Relaxed structures: Pbam PbZrO3(001) on F-43m ZnSe(110)

1 cell of PbZrO3(001) on 3 of ZnSe(110), with [100] along [001]; the film is strained by +1.4% and −4.0% in the plane and +0.9% along its normal. The learned potential PET-MAD placed the film on the substrate, for up to three pairs of terminations. DFT then relaxed up to 6 Å on each side of the interface, with the rest of the substrate held and the rest of the film rigid, and the same atoms of each slab alone.

The strained slab of Pbam PbZrO3(001) alone (72 O, 24 Pb and 24 Zr atoms), relaxed in r2SCAN+rVV10:
120
Lattice="0 5.6447 0 -11.9743 0 0 0 0 38.4" pbc="T T F"
O -9.007 2.003 7.647
O -3.023 5.016 7.627
O -2.742 2.208 7.812
O -8.741 4.824 7.773
Zr -1.511 0.603 8.072
Zr -7.494 0.765 8.08
O -5.891 2.136 8.095
Zr -10.253 3.544 8.074
Zr -4.277 3.481 8.083
O -11.887 4.871 8.097
O -11.86 2.054 8.365
O -5.878 4.957 8.383
Pb -4.57 0.563 9.94
Pb -10.555 0.816 9.921
Pb -1.236 3.361 9.855
Pb -7.214 3.66 9.904
O -1.754 0.61 10.023
O -7.753 0.741 10.027
O -10.007 3.442 10.025
O -4.018 3.589 10.03
O -11.868 2.074 11.608
O -5.882 4.945 11.612
O -5.897 2.119 11.888
O -11.879 4.904 11.931
Zr -7.4 0.721 12.113
Zr -1.409 0.66 12.102
Zr -10.369 3.521 12.103
Zr -4.379 3.492 12.113
O -9.037 1.904 12.428
O -2.749 2.284 12.384
O -8.732 4.728 12.382
O -3.043 5.109 12.433
O -7.015 0.423 14.157
Pb -4.348 0.502 14.155
Pb -10.37 0.86 14.16
O -1.028 0.972 14.156
O -10.763 3.224 14.156
Pb -1.408 3.333 14.155
Pb -7.435 3.701 14.16
O -4.784 3.78 14.157
O -2.735 2.311 15.95
O -8.723 4.713 15.943
O -3.072 5.133 15.943
O -9.058 1.887 15.953
Zr -7.393 0.726 16.23
Zr -1.415 0.656 16.229
Zr -10.376 3.542 16.23
Zr -4.398 3.472 16.229
O -5.895 2.098 16.423
O -11.884 4.92 16.398
O -11.884 2.099 16.649
O -5.898 4.92 16.652
Pb -4.431 0.461 18.287
O -7.795 0.553 18.29
O -1.786 0.788 18.29
Pb -10.443 0.9 18.294
Pb -1.336 3.299 18.289
O -10.009 3.41 18.29
O -4.001 3.647 18.29
Pb -7.353 3.739 18.294
O -11.888 2.104 19.93
O -5.895 4.925 19.928
O -5.9 2.103 20.157
O -11.88 4.924 20.181
Zr -7.393 0.727 20.352
Zr -1.414 0.656 20.351
Zr -10.376 3.542 20.351
Zr -4.399 3.473 20.351
O -9.062 1.882 20.624
O -2.74 2.307 20.631
O -8.72 4.71 20.637
O -3.066 5.127 20.64
O -7.015 0.423 22.423
Pb -4.348 0.502 22.422
Pb -10.37 0.86 22.427
O -1.028 0.972 22.423
O -10.763 3.224 22.423
Pb -1.408 3.333 22.421
Pb -7.435 3.701 22.426
O -4.784 3.78 22.423
O -9.058 1.887 24.219
O -2.735 2.311 24.216
O -8.723 4.713 24.21
O -3.072 5.133 24.209
Zr -7.393 0.726 24.496
Zr -1.415 0.656 24.496
Zr -10.376 3.542 24.496
Zr -4.398 3.472 24.495
O -5.895 2.098 24.69
O -11.884 4.92 24.665
O -11.884 2.099 24.916
O -5.898 4.92 24.919
Pb -4.462 0.474 26.543
Pb -10.446 0.901 26.549
Pb -1.335 3.306 26.544
O -7.794 0.58 26.557
O -1.799 0.783 26.556
O -9.993 3.408 26.556
O -4 3.622 26.556
Pb -7.327 3.724 26.554
O -11.886 2.102 28.057
O -5.892 4.928 28.055
Zr -7.42 0.687 28.63
Zr -1.435 0.693 28.63
O -5.907 2.11 28.578
Zr -10.359 3.508 28.631
Zr -4.373 3.513 28.628
O -11.88 4.923 28.588
O -9.201 1.704 28.922
O -2.601 2.484 28.928
O -8.579 4.528 28.929
O -3.207 5.308 28.936
O -6.854 0.312 30.607
O -0.865 1.068 30.608
O -10.915 3.13 30.609
O -4.938 3.883 30.609
Pb -1.235 3.271 30.744
Pb -4.563 0.439 30.758
Pb -10.551 0.931 30.751
Pb -7.23 3.754 30.756

The interface (72 O, 24 Pb, 30 Se, 30 Zn and 24 Zr atoms), relaxed in r2SCAN+rVV10:
180
Lattice="0 5.6447 0 -11.9743 0 0 0 0 57.6" pbc="T T F"
Se -7.986 4.357 7.037
Se -3.995 4.357 7.037
Se -0.003 4.357 7.037
Zn -9.983 3.236 7.67
Zn -5.992 3.236 7.67
Zn -2 3.236 7.67
Zn -7.982 5.633 9.106
Zn -3.991 5.633 9.106
Zn 0.001 5.633 9.106
Se -9.979 1.408 9.207
Se -5.988 1.408 9.207
Se -1.996 1.408 9.207
Zn -9.977 2.833 11.206
Zn -5.986 2.833 11.206
Zn -1.994 2.833 11.206
Se -7.982 4.252 11.162
Se -3.991 4.252 11.162
Se 0 4.252 11.162
Zn -7.983 0 13.175
Zn -3.991 0 13.175
Zn 0 0 13.175
Se -9.979 1.411 13.175
Se -5.987 1.411 13.175
Se -1.996 1.411 13.175
Zn -9.979 2.822 15.171
Zn -5.987 2.822 15.171
Zn -1.996 2.822 15.171
Se -7.983 4.234 15.171
Se -3.991 4.234 15.171
Se 0 4.234 15.171
Zn -7.983 0 17.167
Zn -3.991 0 17.167
Zn 0 0 17.167
Se -9.979 1.411 17.167
Se -5.987 1.411 17.167
Se -1.996 1.411 17.167
Zn -9.979 2.822 19.163
Zn -5.987 2.822 19.163
Zn -1.996 2.822 19.163
Se -7.983 4.234 19.163
Se -3.991 4.234 19.163
Se 0 4.234 19.163
Zn -0.018 0.04 21.123
Se -9.951 1.359 21.081
Se -2.029 1.401 21.127
Se -5.97 1.425 21.194
Zn -7.928 5.631 21.164
Zn -4.018 5.592 21.224
Zn -9.99 2.81 22.984
Zn -1.961 2.908 23.038
Se -7.98 4.188 23.146
Se -11.926 4.265 23.086
Zn -5.997 2.721 23.288
Se -4.012 4.189 23.271
Se -1.84 1.441 24.941
Zn -11.799 0.034 25.05
Se -10.019 1.679 25.077
Zn -8.328 5.587 25.054
Zn -3.79 0.048 25.249
Se -6.01 1.211 25.234
O -11.832 4.931 26.94
O -3.12 4.943 26.998
O -8.735 4.954 26.96
Zr -10.339 3.503 27.484
Zr -1.426 0.683 27.565
Zr -7.351 0.713 27.73
O -11.855 2.065 27.845
Zr -4.31 3.476 27.79
O -2.928 2.013 27.908
O -8.781 2.204 27.881
O -5.894 4.896 28.116
O -5.865 2.127 28.29
O -1.413 0.221 29.543
Pb -10.383 0.783 29.453
O -10.354 3.822 29.496
Pb -7.309 3.482 29.58
O -7.804 0.519 29.693
Pb -4.451 0.643 29.664
Pb -1.298 3.448 29.741
O -3.867 3.808 29.688
O -11.6 1.814 31.348
O -5.893 2.14 31.36
O -5.788 4.972 31.454
O -0.145 4.562 31.645
Zr -7.365 0.624 31.722
Zr -1.302 0.65 31.697
O -2.744 2.122 31.731
Zr -10.355 3.542 31.707
Zr -4.36 3.467 31.719
O -8.918 4.932 32.009
O -8.848 2.102 32.123
O -2.859 4.926 32.12
Pb -4.285 0.481 33.76
O -0.984 0.591 33.761
O -6.95 0.828 33.76
Pb -10.302 0.92 33.764
Pb -7.38 3.287 33.757
O -10.745 3.379 33.761
O -4.736 3.614 33.76
Pb -1.418 3.726 33.764
O -8.844 2.107 35.399
O -2.863 4.93 35.401
O -8.849 4.929 35.627
O -2.855 2.106 35.651
Zr -7.348 0.654 35.822
Zr -1.351 0.723 35.821
Zr -4.363 3.482 35.822
Zr -10.342 3.553 35.822
O -11.67 1.891 36.107
O -6.015 2.309 36.11
O -0.037 4.708 36.095
O -5.689 5.133 36.102
O -1.738 0.405 37.894
Pb -4.357 0.514 37.892
Pb -10.385 0.883 37.897
O -7.733 0.962 37.894
O -9.965 3.249 37.894
Pb -7.297 3.328 37.892
Pb -1.345 3.687 37.897
O -3.977 3.798 37.894
O -11.672 1.894 39.68
O -6.021 2.315 39.68
O -0.033 4.713 39.69
O -5.684 5.138 39.687
Zr -7.347 0.654 39.965
Zr -1.351 0.723 39.967
Zr -4.364 3.483 39.966
Zr -10.342 3.553 39.967
O -2.859 2.101 40.136
O -8.844 4.924 40.16
O -8.848 2.102 40.389
O -2.859 4.926 40.387
Pb -4.285 0.481 42.026
O -0.984 0.591 42.027
O -6.95 0.828 42.027
Pb -10.302 0.92 42.031
Pb -7.38 3.287 42.024
O -10.745 3.379 42.028
O -4.736 3.614 42.027
Pb -1.418 3.726 42.031
O -8.844 2.107 43.665
O -2.863 4.93 43.668
O -2.855 2.106 43.918
O -8.849 4.929 43.894
Zr -7.348 0.654 44.088
Zr -1.351 0.723 44.088
Zr -4.363 3.482 44.088
Zr -10.342 3.553 44.089
O -11.67 1.891 44.374
O -6.015 2.309 44.377
O -0.037 4.708 44.361
O -5.689 5.133 44.368
O -7.823 0.961 46.13
O -3.881 3.789 46.132
O -1.623 0.419 46.212
Pb -4.414 0.55 46.152
Pb -10.384 0.841 46.151
O -10.077 3.248 46.21
Pb -7.287 3.371 46.158
Pb -1.325 3.657 46.15
O -5.801 2.146 47.646
O -5.901 4.967 47.642
O -11.463 1.672 48.146
O -0.235 4.495 48.149
Zr -7.338 0.679 48.162
Zr -4.367 3.505 48.161
Zr -1.448 0.752 48.281
Zr -10.263 3.574 48.281
O -2.623 2.405 48.423
O -9.072 5.217 48.429
O -8.503 2.424 48.679
O -3.206 5.258 48.678
O -6.578 0.874 50.114
O -5.119 3.698 50.115
O -0.88 0.498 50.263
Pb -10.637 0.987 50.254
O -10.828 3.316 50.267
Pb -1.069 3.807 50.257
Pb -4.472 0.158 50.57
Pb -7.229 2.978 50.565

The strained slab of Pbam PbZrO3(001) alone (72 O, 24 Pb and 24 Zr atoms), relaxed in r2SCAN+rVV10:
120
Lattice="0 5.6447 0 -11.9743 0 0 0 0 38.4" pbc="T T F"
O -8.841 2.1 7.489
O -2.857 4.92 7.482
O -2.857 2.096 7.796
O -8.845 4.921 7.793
Zr -1.476 0.64 8.022
Zr -7.466 0.73 8.026
Zr -10.224 3.465 8.025
Zr -4.234 3.554 8.023
O -11.796 1.98 8.208
O -5.887 2.21 8.216
O -11.877 4.803 8.209
O -5.812 5.032 8.214
Pb -4.531 0.658 9.847
Pb -7.171 3.477 9.85
Pb -1.182 3.54 9.848
Pb -10.514 0.723 9.851
O -1.752 0.48 9.963
O -7.742 0.887 9.967
O -9.952 3.306 9.967
O -3.957 3.711 9.964
O -11.724 1.94 11.687
O -5.96 2.249 11.686
O -11.953 4.762 11.699
O -5.743 5.069 11.692
Zr -7.355 0.661 12.045
Zr -1.366 0.711 12.039
Zr -10.332 3.535 12.046
Zr -4.346 3.485 12.039
O -2.857 2.097 12.267
O -8.845 4.92 12.269
O -8.846 2.097 12.456
O -2.858 4.921 12.453
Pb -4.284 0.476 14.093
O -0.983 0.586 14.094
O -6.949 0.823 14.094
Pb -10.3 0.915 14.098
Pb -7.379 3.282 14.091
O -10.743 3.374 14.094
O -4.734 3.609 14.094
Pb -1.417 3.721 14.098
O -8.843 2.102 15.732
O -2.862 4.925 15.735
O -2.853 2.101 15.985
O -8.848 4.924 15.961
Zr -7.346 0.649 16.155
Zr -1.349 0.718 16.155
Zr -10.341 3.548 16.156
Zr -4.362 3.477 16.155
O -11.668 1.886 16.441
O -6.013 2.304 16.444
O -0.036 4.703 16.428
O -5.687 5.128 16.435
O -1.737 0.4 18.227
Pb -4.356 0.509 18.225
Pb -10.383 0.877 18.23
O -7.732 0.957 18.227
O -9.963 3.244 18.227
Pb -7.295 3.323 18.226
Pb -1.344 3.682 18.231
O -3.976 3.793 18.227
O -11.671 1.889 20.014
O -6.02 2.31 20.013
O -0.032 4.708 20.023
O -5.683 5.133 20.02
Zr -7.346 0.649 20.299
Zr -1.35 0.718 20.3
Zr -10.341 3.548 20.3
Zr -4.362 3.478 20.3
O -2.858 2.096 20.469
O -8.842 4.919 20.494
O -8.846 2.097 20.723
O -2.858 4.921 20.72
Pb -4.284 0.476 22.36
O -0.983 0.586 22.361
O -6.949 0.823 22.36
Pb -10.3 0.915 22.364
Pb -7.379 3.282 22.357
O -10.743 3.374 22.361
O -4.734 3.609 22.36
Pb -1.417 3.721 22.364
O -8.843 2.102 23.999
O -2.862 4.925 24.001
O -8.848 4.924 24.228
O -2.853 2.101 24.251
Zr -7.346 0.649 24.422
Zr -1.349 0.718 24.422
Zr -10.341 3.548 24.423
Zr -4.362 3.477 24.422
O -11.668 1.886 24.708
O -6.013 2.304 24.71
O -0.036 4.703 24.695
O -5.687 5.128 24.702
O -1.622 0.414 26.545
Pb -4.413 0.545 26.486
Pb -10.383 0.836 26.484
O -7.822 0.956 26.464
O -10.076 3.243 26.543
Pb -7.285 3.366 26.492
Pb -1.323 3.652 26.484
O -3.879 3.784 26.465
O -5.8 2.141 27.979
O -5.9 4.962 27.975
Zr -7.336 0.674 28.496
O -11.462 1.667 28.48
Zr -4.366 3.5 28.495
O -0.233 4.49 28.483
Zr -1.446 0.747 28.615
Zr -10.261 3.569 28.615
O -2.622 2.4 28.756
O -9.07 5.212 28.762
O -8.501 2.419 29.013
O -3.205 5.253 29.012
O -6.577 0.869 30.448
O -5.118 3.693 30.449
O -0.879 0.493 30.597
Pb -10.636 0.982 30.588
O -10.826 3.311 30.6
Pb -1.068 3.801 30.591
Pb -4.471 0.153 30.904
Pb -7.228 2.974 30.899

The interface (72 O, 24 Pb, 30 Se, 30 Zn and 24 Zr atoms), relaxed in r2SCAN+rVV10:
180
Lattice="0 5.6447 0 -11.9743 0 0 0 0 57.6" pbc="T T F"
Se -7.986 4.357 6.872
Se -3.995 4.357 6.872
Se -0.003 4.357 6.872
Zn -9.983 3.236 7.505
Zn -5.992 3.236 7.505
Zn -2 3.236 7.505
Zn -7.982 5.633 8.941
Zn -3.991 5.633 8.941
Zn 0.001 5.633 8.941
Se -9.979 1.408 9.042
Se -5.988 1.408 9.042
Se -1.996 1.408 9.042
Zn -9.977 2.833 11.041
Zn -5.986 2.833 11.041
Zn -1.994 2.833 11.041
Se -7.982 4.252 10.997
Se -3.991 4.252 10.997
Se 0 4.252 10.997
Zn -7.983 0 13.01
Zn -3.991 0 13.01
Zn 0 0 13.01
Se -9.979 1.411 13.01
Se -5.987 1.411 13.01
Se -1.996 1.411 13.01
Zn -9.979 2.822 15.006
Zn -5.987 2.822 15.006
Zn -1.996 2.822 15.006
Se -7.983 4.234 15.006
Se -3.991 4.234 15.006
Se 0 4.234 15.006
Zn -7.983 0 17.002
Zn -3.991 0 17.002
Zn 0 0 17.002
Se -9.979 1.411 17.002
Se -5.987 1.411 17.002
Se -1.996 1.411 17.002
Zn -9.979 2.822 18.998
Zn -5.987 2.822 18.998
Zn -1.996 2.822 18.998
Se -7.983 4.234 18.998
Se -3.991 4.234 18.998
Se 0 4.234 18.998
Zn -3.958 0.029 20.944
Zn -8.021 0.022 20.953
Se -10.019 1.422 21.003
Se -5.99 1.391 20.955
Se -1.958 1.424 21.01
Zn -0.001 5.577 21.085
Zn -5.995 2.86 22.904
Se -8.046 4.164 22.895
Se -3.938 4.162 22.879
Zn -10.147 2.812 23.025
Zn -1.837 2.82 23.03
Se -0.006 4.374 23.249
Zn -3.927 0.352 24.343
Zn -8.044 0.35 24.38
Se -5.984 1.444 24.868
Se -9.954 1.537 25.077
Se -2.051 1.564 25.105
Zn -0.039 0.265 25.572
O -11.938 5.463 27.503
Pb -6.282 2.744 27.637
Pb -3.637 0.392 27.738
Pb -0.092 3.117 27.718
O -9.796 3.449 27.844
Pb -9.483 0.013 27.93
O -5.942 0.542 27.914
O -4.029 2.626 27.896
O -2.238 1.205 29.506
O -1.556 4.02 29.481
O -7.678 1.864 29.603
O -11.013 1.678 29.676
O -8.066 4.676 29.665
Zr -0.485 0.169 29.755
Zr -9.344 2.989 29.799
Zr -3.376 3.026 29.801
Zr -6.39 0.177 29.868
O -4.752 4.544 29.968
O -10.842 4.535 30.173
O -4.914 1.671 30.429
O -0.767 0.121 31.813
O -6.825 0.366 31.929
Pb -3.468 0.414 31.89
Pb -6.366 2.806 31.906
O -2.932 2.929 31.889
O -9.094 3.166 31.883
Pb -0.379 3.244 31.863
Pb -9.435 5.603 31.884
O -4.914 1.634 33.522
O -10.895 4.455 33.52
O -10.9 1.633 33.749
O -4.905 4.454 33.773
Zr -6.414 0.186 33.943
Zr -0.419 0.257 33.944
Zr -9.399 3.003 33.943
Zr -3.402 3.072 33.943
O -2.088 1.412 34.216
O -7.74 1.837 34.223
O -1.746 4.24 34.229
O -8.066 4.657 34.231
Pb -9.348 0.032 36.013
Pb -3.396 0.391 36.019
O -6.028 0.502 36.015
O -3.789 2.754 36.015
Pb -6.408 2.863 36.013
Pb -0.461 3.231 36.018
O -9.784 3.31 36.015
O -0.041 5.598 36.015
O -2.084 1.417 37.811
O -7.735 1.841 37.808
O -1.749 4.243 37.801
O -8.072 4.663 37.801
Zr -6.415 0.187 38.088
Zr -0.419 0.257 38.088
Zr -9.398 3.002 38.087
Zr -3.402 3.072 38.088
O -10.895 1.628 38.281
O -4.91 4.45 38.257
O -4.91 1.63 38.508
O -10.899 4.45 38.511
O -0.821 0.083 40.149
O -6.787 0.318 40.148
Pb -6.336 2.83 40.148
O -3.035 2.94 40.149
O -9.001 3.177 40.148
Pb -9.431 5.636 40.145
Pb -3.469 0.43 40.152
Pb -0.379 3.269 40.152
O -4.914 1.634 41.789
O -10.895 4.455 41.787
O -10.9 1.633 42.015
O -4.905 4.454 42.039
Zr -6.414 0.186 42.21
Zr -0.419 0.257 42.21
Zr -9.399 3.003 42.21
Zr -3.402 3.072 42.209
O -2.088 1.412 42.483
O -7.74 1.837 42.49
O -1.746 4.24 42.495
O -8.066 4.657 42.498
Pb -9.348 0.032 44.28
Pb -3.396 0.391 44.285
O -6.028 0.502 44.282
O -3.789 2.754 44.282
Pb -6.408 2.863 44.28
Pb -0.461 3.231 44.285
O -9.784 3.31 44.282
O -0.041 5.598 44.282
O -2.084 1.417 46.078
O -7.735 1.841 46.075
O -1.749 4.243 46.068
O -8.072 4.663 46.068
Zr -6.415 0.194 46.347
Zr -0.428 0.249 46.341
Zr -9.391 3.011 46.339
Zr -3.402 3.066 46.348
O -10.894 1.628 46.511
O -4.916 4.444 46.47
O -4.909 1.627 46.842
O -10.896 4.451 46.841
O -6.739 0.197 48.425
O -0.755 0.214 48.425
O -9.055 3.044 48.422
O -3.087 3.057 48.427
Pb -9.555 0.043 48.528
Pb -6.249 2.869 48.548
Pb -3.556 0.402 48.568
Pb -0.262 3.219 48.55
O -4.911 1.633 50.066
O -10.89 4.456 50.057
Zr -6.519 0.137 50.382
Zr -0.524 0.296 50.379
O -10.901 1.637 50.441
Zr -9.286 2.965 50.377
Zr -3.303 3.125 50.385
O -4.904 4.456 50.447
O -2.079 1.516 50.697
O -7.75 1.729 50.711
O -1.755 4.342 50.726
O -8.049 4.548 50.734

The strained slab of Pbam PbZrO3(001) alone (72 O, 24 Pb and 24 Zr atoms), relaxed in r2SCAN+rVV10:
120
Lattice="0 5.6447 0 -11.9743 0 0 0 0 38.4" pbc="T T F"
Pb -3.603 0.433 7.705
Pb -6.221 2.821 7.712
Pb -0.237 3.255 7.707
Pb -9.591 5.638 7.707
O -5.886 0.607 7.827
O -3.936 2.646 7.825
O -9.927 3.426 7.827
O -11.876 5.468 7.827
O -2.251 1.202 9.523
O -7.584 2.041 9.522
O -1.591 4.025 9.523
O -8.232 4.864 9.519
Zr -6.437 0.226 9.797
Zr -0.452 0.203 9.797
O -10.907 1.631 9.81
Zr -9.377 3.048 9.797
Zr -3.39 3.024 9.796
O -4.914 4.447 9.806
O -4.916 1.628 10.351
O -10.898 4.453 10.35
O -0.826 0.091 11.87
O -6.807 0.33 11.871
Pb -3.467 0.43 11.892
Pb -6.356 2.821 11.891
O -3.019 2.919 11.871
O -9.004 3.161 11.87
Pb -0.371 3.255 11.886
Pb -9.456 5.64 11.887
O -4.918 1.63 13.513
O -10.899 4.451 13.511
O -10.904 1.629 13.74
O -4.91 4.45 13.763
Zr -6.418 0.182 13.934
Zr -0.423 0.253 13.935
Zr -9.403 2.998 13.934
Zr -3.406 3.068 13.934
O -2.093 1.408 14.207
O -7.744 1.833 14.214
O -1.751 4.236 14.22
O -8.07 4.653 14.222
Pb -9.352 0.028 16.004
Pb -3.401 0.386 16.01
O -6.033 0.497 16.006
O -3.794 2.75 16.006
Pb -6.412 2.859 16.004
Pb -0.466 3.227 16.009
O -9.789 3.306 16.006
O -0.046 5.593 16.006
O -2.089 1.413 17.802
O -7.74 1.837 17.799
O -1.753 4.239 17.792
O -8.076 4.659 17.792
Zr -6.419 0.182 18.078
Zr -0.424 0.252 18.079
Zr -9.402 2.998 18.078
Zr -3.407 3.068 18.079
O -4.915 4.446 18.248
O -10.899 1.624 18.272
O -4.915 1.625 18.499
O -10.903 4.446 18.502
O -0.826 0.079 20.14
O -6.791 0.314 20.139
Pb -3.474 0.426 20.143
Pb -6.34 2.825 20.139
O -3.04 2.936 20.14
O -9.006 3.172 20.139
Pb -0.383 3.264 20.143
Pb -9.435 5.632 20.136
O -4.918 1.63 21.78
O -10.899 4.451 21.778
O -10.904 1.629 22.006
O -4.91 4.45 22.03
Zr -6.418 0.182 22.201
Zr -0.423 0.253 22.201
Zr -9.403 2.998 22.201
Zr -3.406 3.068 22.2
O -2.093 1.408 22.474
O -7.744 1.833 22.481
O -1.751 4.236 22.486
O -8.07 4.653 22.489
Pb -9.352 0.028 24.271
Pb -3.401 0.386 24.276
O -6.033 0.497 24.272
O -3.794 2.75 24.272
Pb -6.412 2.859 24.271
Pb -0.466 3.227 24.276
O -9.789 3.306 24.273
O -0.046 5.593 24.273
O -2.089 1.413 26.069
O -7.74 1.837 26.066
O -1.753 4.239 26.059
O -8.076 4.659 26.059
Zr -6.42 0.19 26.338
Zr -0.433 0.244 26.331
Zr -9.395 3.007 26.33
Zr -3.407 3.062 26.339
O -10.898 1.623 26.502
O -4.92 4.44 26.461
O -4.913 1.622 26.833
O -10.901 4.447 26.832
O -6.744 0.193 28.416
O -0.76 0.21 28.416
O -9.059 3.04 28.414
O -3.092 3.052 28.418
Pb -9.56 0.039 28.519
Pb -6.253 2.865 28.539
Pb -0.266 3.215 28.541
Pb -3.56 0.397 28.558
O -10.895 4.452 30.048
O -4.916 1.629 30.057
Zr -6.524 0.133 30.373
Zr -0.529 0.291 30.369
O -10.906 1.633 30.432
Zr -9.29 2.96 30.368
Zr -3.308 3.121 30.376
O -4.908 4.451 30.438
O -2.083 1.511 30.688
O -7.754 1.724 30.702
O -1.759 4.338 30.717
O -8.054 4.543 30.725
